Relaxed structures: P42/mbc PdSe(001) on P4/nmm SrHBr(001)

1 cell of PdSe(001) on 8 of SrHBr(001), with [010] along [110]; the film is strained by +2.3% and +2.3% in the plane and −2.6% along its normal. The learned potential PET-MAD placed the film on the substrate, for up to three pairs of terminations. DFT then relaxed up to 6 Å on each side of the interface, with the rest of the substrate held and the rest of the film rigid, and the same atoms of each slab alone.

The interface (48 Br, 48 H, 84 Pd, 84 Se and 48 Sr atoms), relaxed in r2SCAN+rVV10:
312
Lattice="8.4264 8.4264 0 -8.4264 8.4264 0 0 0 57.6" pbc="T T F"
Br -2.107 4.216 6.792
Br 2.106 4.216 6.792
Br -6.32 8.429 6.792
Br -2.107 8.429 6.792
Br 2.106 8.429 6.792
Br 6.319 8.429 6.792
Br -2.107 12.642 6.792
Br 2.106 12.642 6.792
Sr 0.001 2.108 8.068
Sr -4.212 6.322 8.068
Sr 0.001 6.322 8.068
Sr 4.214 6.322 8.068
Sr -4.212 10.535 8.068
Sr 0.001 10.535 8.068
Sr 4.214 10.535 8.068
Sr 0.001 14.748 8.068
H 0.002 0.003 9.406
H 2.102 2.108 9.405
H -4.211 4.216 9.406
H 0.002 4.216 9.406
H 4.215 4.216 9.406
H -2.112 6.321 9.405
H 2.102 6.321 9.405
H 6.315 6.321 9.405
H -4.211 8.429 9.406
H 0.002 8.429 9.406
H 4.215 8.429 9.406
H -2.112 10.534 9.405
H 2.102 10.534 9.405
H 6.315 10.534 9.405
H 0.002 12.642 9.406
H 2.101 14.748 9.405
Sr -2.113 4.215 10.755
Sr 2.1 4.215 10.755
Sr -6.327 8.429 10.755
Sr -2.113 8.429 10.755
Sr 2.1 8.429 10.755
Sr 6.313 8.429 10.755
Sr -2.113 12.642 10.755
Sr 2.1 12.642 10.755
Br 0 2.107 11.932
Br -4.213 6.32 11.932
Br 0 6.32 11.932
Br 4.213 6.32 11.932
Br -4.213 10.533 11.932
Br 0 10.533 11.932
Br 4.213 10.533 11.932
Br 0 14.746 11.932
Br -2.107 4.213 14.128
Br 2.107 4.213 14.128
Br -6.32 8.426 14.128
Br -2.107 8.426 14.128
Br 2.107 8.426 14.128
Br 6.32 8.426 14.128
Br -2.107 12.64 14.128
Br 2.107 12.64 14.128
Sr 0 2.107 15.29
Sr -4.213 6.32 15.29
Sr 0 6.32 15.29
Sr 4.213 6.32 15.29
Sr -4.213 10.533 15.29
Sr 0 10.533 15.29
Sr 4.213 10.533 15.29
Sr 0 14.746 15.29
H 0 0 16.651
H -2.107 2.107 16.651
H 2.107 2.107 16.651
H -4.213 4.213 16.651
H 0 4.213 16.651
H 4.213 4.213 16.651
H -6.32 6.32 16.651
H -2.107 6.32 16.651
H 2.107 6.32 16.651
H 6.32 6.32 16.651
H -4.213 8.426 16.651
H 0 8.426 16.651
H 4.213 8.426 16.651
H -2.107 10.533 16.651
H 2.107 10.533 16.651
H 0 12.64 16.651
Sr -2.107 4.213 18.013
Sr 2.107 4.213 18.013
Sr -6.32 8.426 18.013
Sr -2.107 8.426 18.013
Sr 2.107 8.426 18.013
Sr 6.32 8.426 18.013
Sr -2.107 12.64 18.013
Sr 2.107 12.64 18.013
Br 0 2.107 19.175
Br -4.213 6.32 19.175
Br 0 6.32 19.175
Br 4.213 6.32 19.175
Br -4.213 10.533 19.175
Br 0 10.533 19.175
Br 4.213 10.533 19.175
Br 0 14.746 19.175
Br -2.107 4.213 21.371
Br 2.107 4.213 21.371
Br -6.32 8.426 21.371
Br -2.107 8.426 21.371
Br 2.107 8.426 21.371
Br 6.32 8.426 21.371
Br -2.107 12.64 21.371
Br 2.107 12.64 21.371
Sr -0.003 2.106 22.5
Sr -4.219 6.311 22.501
Sr 0.004 6.315 22.546
Sr 4.214 6.318 22.513
Sr -0.004 10.528 22.489
Sr 4.207 10.522 22.534
Sr 0.002 14.75 22.533
Sr -4.22 10.528 22.555
H 4.202 4.218 23.844
H -2.128 6.315 23.846
H 2.121 6.31 23.846
H 6.329 6.328 23.841
H 4.215 8.413 23.839
H -2.083 10.523 23.848
H 4.197 12.635 23.842
H 0.006 0.025 23.901
H 2.062 2.099 23.907
H 0.01 4.183 23.862
H -6.309 6.324 23.879
H -4.232 8.387 23.875
H 0.002 8.455 23.872
H 2.068 10.517 23.864
H 6.333 10.517 23.857
H -0.001 12.621 23.856
Sr -2.116 4.197 25.172
Sr 2.123 4.233 25.224
Sr -6.328 8.422 25.235
Sr -2.11 8.408 25.183
Sr 2.13 8.393 25.205
Sr 6.3 8.41 25.21
Sr 2.089 12.612 25.186
Sr -2.121 12.656 25.169
Br 0.008 6.32 26.29
Br -4.165 10.525 26.293
Br 4.178 10.5 26.316
Br -4.214 6.229 26.373
Br 4.239 6.332 26.367
Br -0.022 10.506 26.447
Br 0.004 14.722 26.386
Br -0.093 2.174 26.506
Pd -0.77 12.095 28.43
Pd -2.752 5.488 28.64
Pd -1.421 2.985 28.807
Pd -1.096 7.813 29.444
Se 2.993 4.98 29.522
Se 1.391 8.133 29.505
Se -5.349 10.296 29.523
Se -3.769 7.474 29.601
Se 4.7 11.813 29.581
Se 1.516 11.976 29.593
Se -1.902 13.803 29.637
Se -0.537 5.281 29.715
Pd 2.996 9.973 29.743
Se 4.811 8.245 29.798
Se 1.266 15.442 29.811
Se -0.191 1.23 29.926
Se -1.668 10.176 29.865
Pd -3.51 11.934 29.855
Pd 1.22 3.314 30.039
Pd -5.3 5.455 29.969
Pd -2.188 4.213 31.325
Pd 3.7 6.568 31.277
Pd -6.178 8.783 31.282
Pd 0.579 6.845 31.423
Pd -0.019 11.222 31.382
Pd -0.427 14.591 31.428
Pd -2.804 8.62 31.503
Pd 6.474 9.102 31.482
Se -0.596 5.241 32.935
Se -7.147 7.149 32.928
Se 4.694 8.209 32.911
Se -1.7 10.262 32.972
Pd 1.123 3.456 33.085
Se 2.983 5.088 33.079
Pd -5.362 5.409 33.056
Pd 3.033 10.037 33.08
Se -5.382 10.302 33.071
Se 4.659 11.929 33.06
Pd -3.513 11.955 33.071
Se 1.475 11.957 33.118
Se -0.636 1.699 33.302
Se -3.616 7.139 33.292
Se 1.279 8.316 33.288
Se -1.769 13.701 33.285
Pd -2.255 2.749 34.82
Pd -1.917 6.208 34.822
Pd 2.262 6.658 34.821
Pd 5.75 6.963 34.822
Pd -8.127 8.452 34.821
Pd -4.645 8.751 34.822
Pd -0.46 9.212 34.821
Pd -0.116 12.673 34.822
Se -0.616 1.73 36.37
Se -3.618 7.114 36.371
Se 1.239 8.3 36.369
Se -1.761 13.687 36.371
Pd 1.135 3.503 36.525
Se 3.032 5.098 36.523
Pd 3.016 10.028 36.538
Se -5.408 10.319 36.524
Pd -3.509 11.913 36.528
Se 1.422 11.929 36.541
Se 4.625 11.911 36.539
Pd 3.035 13.811 36.544
Se -0.598 5.278 36.693
Se 4.791 8.28 36.693
Se -1.782 10.139 36.696
Se 1.258 15.564 36.692
Pd -2.239 4.256 38.241
Pd 3.772 6.638 38.243
Pd 0.308 6.979 38.242
Pd -2.686 8.436 38.244
Pd -6.152 8.777 38.242
Pd 6.492 9.197 38.239
Pd -0.145 11.166 38.242
Pd -0.447 14.65 38.241
Se -0.599 5.279 39.791
Se 4.792 8.282 39.793
Se -1.782 10.141 39.791
Se 1.257 15.562 39.79
Pd 3.015 10.03 39.948
Se 1.42 11.928 39.945
Se 4.625 11.914 39.946
Pd 3.032 13.812 39.942
Pd 1.133 3.506 39.96
Se 3.03 5.098 39.961
Se -5.41 10.319 39.962
Pd -3.513 11.915 39.957
Se -0.616 1.728 40.112
Se -3.619 7.113 40.115
Se 1.24 8.301 40.115
Se -1.762 13.687 40.113
Pd -2.255 2.749 41.662
Pd -1.917 6.208 41.664
Pd 2.262 6.658 41.663
Pd 5.75 6.963 41.664
Pd -8.127 8.452 41.663
Pd -4.645 8.751 41.664
Pd -0.46 9.212 41.663
Pd -0.116 12.673 41.664
Se -0.616 1.73 43.212
Se -3.618 7.114 43.213
Se 1.239 8.3 43.211
Se -1.761 13.687 43.214
Pd 1.135 3.503 43.367
Se 3.032 5.098 43.365
Pd 3.016 10.028 43.38
Se -5.408 10.319 43.366
Pd -3.509 11.913 43.37
Se 1.422 11.929 43.383
Se 4.625 11.911 43.381
Pd 3.035 13.811 43.386
Se -0.598 5.278 43.535
Se 4.791 8.28 43.535
Se -1.782 10.139 43.538
Se 1.258 15.564 43.534
Pd -2.239 4.256 45.083
Pd 3.772 6.638 45.085
Pd 0.308 6.979 45.084
Pd -2.686 8.436 45.086
Pd -6.152 8.777 45.084
Pd 6.492 9.197 45.081
Pd -0.145 11.166 45.084
Pd -0.447 14.65 45.084
Se -0.602 5.286 46.606
Se 4.774 8.294 46.599
Se -1.767 10.125 46.606
Se 1.267 15.565 46.604
Pd 1.123 3.525 46.791
Se 3.053 5.085 46.82
Pd 3.031 10.04 46.81
Se -5.428 10.318 46.832
Pd -3.503 11.888 46.792
Se 1.412 11.935 46.781
Se 4.625 11.946 46.794
Pd 3.016 13.835 46.821
Se -0.646 1.774 46.912
Se -1.76 13.655 46.918
Se -3.657 7.166 46.986
Se 1.312 8.254 46.97
Pd 5.525 6.854 48.412
Pd -7.942 8.581 48.414
Pd -0.433 9.178 48.437
Pd -2.292 2.747 48.515
Pd -1.883 6.256 48.454
Pd -0.122 12.654 48.497
Pd 2.349 6.621 48.59
Pd -4.629 8.821 48.624
Pd 3.1 9.998 49.95
Pd -3.557 11.836 49.943
Pd 1.154 3.566 50.03
Pd -5.355 5.501 49.964
Se -0.608 1.72 50.091
Se -3.524 7.1 50.092
Se 1.274 8.338 50.059
Se -2.113 9.775 50.102
Se -0.299 5.611 50.197
Se 1.444 11.884 50.248
Se -6.809 7.553 50.308
Se 4.659 8.144 50.292
Se 4.596 11.972 50.288
Se -1.897 13.784 50.278
Se 3.059 5.072 50.366
Se -5.429 10.382 50.406
Pd 7.124 7.842 50.47
Pd -1.525 3.766 50.987
Pd -0.886 11.601 50.961
Pd 0.428 14.052 50.952

The strained slab of P42/mbc PdSe(001) alone (84 Pd and 84 Se atoms), relaxed in r2SCAN+rVV10:
168
Lattice="8.4264 8.4264 0 -8.4264 8.4264 0 0 0 35.84" pbc="T T F"
Pd -1.824 3.922 6.979
Se -0.554 5.974 7.24
Se -2.803 10.016 7.221
Pd -1.151 11.713 7.344
Se 2.781 5.343 7.4
Se 1.295 11.959 7.401
Se -0.727 1.855 7.488
Se 1.382 8.31 7.512
Se -5.84 10.695 7.474
Se -4.621 7.626 7.643
Se -2.061 13.911 7.593
Se 0.871 15.648 7.679
Pd 0.792 3.829 7.804
Se 4.709 8.457 7.8
Se 4.371 12.056 7.902
Pd -3.821 12.198 7.864
Pd 2.888 10.085 8.032
Pd 2.696 13.935 7.964
Pd -0.871 8.863 8.051
Pd -2.829 6.179 8.154
Pd 3.738 6.663 9.239
Pd -6.312 8.89 9.156
Pd 0.482 6.895 9.32
Pd -3.19 8.7 9.37
Pd 6.436 9.3 9.368
Pd 0.287 10.844 9.388
Pd -0.575 14.683 9.395
Pd -2.302 3.875 9.557
Se -1.669 10.128 10.812
Se 1.243 15.589 10.83
Se -0.582 5.168 10.86
Se 4.795 8.223 10.89
Pd 1.185 3.444 11.027
Se 3.051 5.075 11.005
Se -5.341 10.253 11.003
Pd -3.458 11.896 10.984
Pd 2.995 13.847 11.038
Pd 3.028 9.986 11.095
Se 1.47 11.915 11.129
Se -0.568 1.683 11.23
Se -3.622 7.094 11.243
Se 4.528 11.924 11.246
Se 1.273 8.218 11.262
Se -1.755 13.637 11.254
Pd -2.24 2.693 12.783
Pd -1.902 6.152 12.785
Pd 2.277 6.602 12.785
Pd 5.765 6.907 12.785
Pd -8.111 8.396 12.785
Pd -4.63 8.695 12.786
Pd -0.444 9.156 12.784
Pd -0.101 12.617 12.786
Se -0.601 1.674 14.334
Se -3.603 7.058 14.334
Se 1.254 8.245 14.332
Se -1.746 13.632 14.335
Pd 1.15 3.447 14.488
Se 3.047 5.042 14.486
Pd 3.031 9.972 14.501
Se -5.393 10.264 14.488
Pd -3.493 11.857 14.492
Se 1.437 11.873 14.505
Se 4.64 11.855 14.502
Pd 3.05 13.755 14.508
Se -0.583 5.222 14.657
Se 4.806 8.224 14.656
Se -1.766 10.083 14.659
Se 1.273 15.508 14.655
Pd -2.224 4.201 16.204
Pd 3.787 6.582 16.206
Pd 0.323 6.924 16.206
Pd -2.671 8.38 16.207
Pd -6.137 8.721 16.205
Pd 6.508 9.141 16.203
Pd -0.13 11.111 16.205
Pd -0.432 14.594 16.205
Se -0.584 5.223 17.754
Se 4.807 8.226 17.756
Se -1.767 10.085 17.755
Se 1.272 15.506 17.754
Pd 1.148 3.45 17.924
Se 3.046 5.042 17.924
Pd 3.03 9.974 17.911
Se -5.394 10.263 17.925
Pd -3.497 11.859 17.921
Se 1.435 11.873 17.909
Se 4.64 11.858 17.91
Pd 3.047 13.756 17.906
Se -0.601 1.672 18.076
Se -3.604 7.057 18.079
Se 1.255 8.245 18.078
Se -1.747 13.631 18.077
Pd -2.24 2.693 19.625
Pd -1.902 6.152 19.627
Pd 2.277 6.602 19.627
Pd 5.765 6.907 19.627
Pd -8.111 8.396 19.627
Pd -4.63 8.695 19.628
Pd -0.444 9.156 19.627
Pd -0.101 12.617 19.628
Se -0.601 1.674 21.175
Se -3.603 7.058 21.176
Se 1.254 8.245 21.174
Se -1.746 13.632 21.177
Pd 1.15 3.447 21.33
Se 3.047 5.042 21.328
Pd 3.031 9.972 21.343
Se -5.393 10.264 21.33
Pd -3.493 11.857 21.334
Se 1.437 11.873 21.347
Se 4.64 11.855 21.344
Pd 3.05 13.755 21.35
Se -0.583 5.222 21.499
Se 4.806 8.224 21.499
Se -1.766 10.083 21.501
Se 1.273 15.508 21.497
Pd -2.224 4.201 23.046
Pd 3.787 6.582 23.048
Pd 0.323 6.924 23.048
Pd -2.671 8.38 23.049
Pd -6.137 8.721 23.047
Pd 6.508 9.141 23.045
Pd -0.13 11.111 23.047
Pd -0.432 14.594 23.047
Se -0.587 5.231 24.569
Se 4.789 8.238 24.562
Se -1.752 10.069 24.569
Se 1.282 15.51 24.568
Se 1.428 11.879 24.745
Pd 1.138 3.469 24.755
Se 3.068 5.029 24.784
Pd 3.046 9.985 24.773
Se -5.413 10.262 24.796
Pd -3.488 11.832 24.755
Se 4.641 11.89 24.757
Pd 3.031 13.779 24.785
Se -0.631 1.719 24.876
Se -3.642 7.11 24.95
Se 1.327 8.198 24.933
Se -1.745 13.6 24.881
Pd -1.868 6.2 26.417
Pd 5.54 6.798 26.375
Pd -7.927 8.525 26.377
Pd -0.418 9.122 26.4
Pd -2.276 2.691 26.479
Pd -0.107 12.598 26.46
Pd 2.364 6.565 26.554
Pd -4.614 8.765 26.587
Pd -5.34 5.445 27.928
Pd 3.115 9.942 27.913
Pd -3.542 11.78 27.906
Pd 1.169 3.51 27.993
Se 1.289 8.283 28.022
Se -0.593 1.664 28.054
Se -3.509 7.044 28.056
Se -2.098 9.719 28.066
Se -0.284 5.555 28.16
Se 1.459 11.829 28.212
Se -1.882 13.729 28.242
Se 3.074 5.016 28.33
Se -6.794 7.497 28.271
Se 4.674 8.088 28.255
Se 4.611 11.916 28.252
Pd 7.139 7.786 28.434
Se -5.414 10.326 28.369
Pd -0.871 11.545 28.925
Pd 0.443 13.996 28.915
Pd -1.51 3.711 28.95
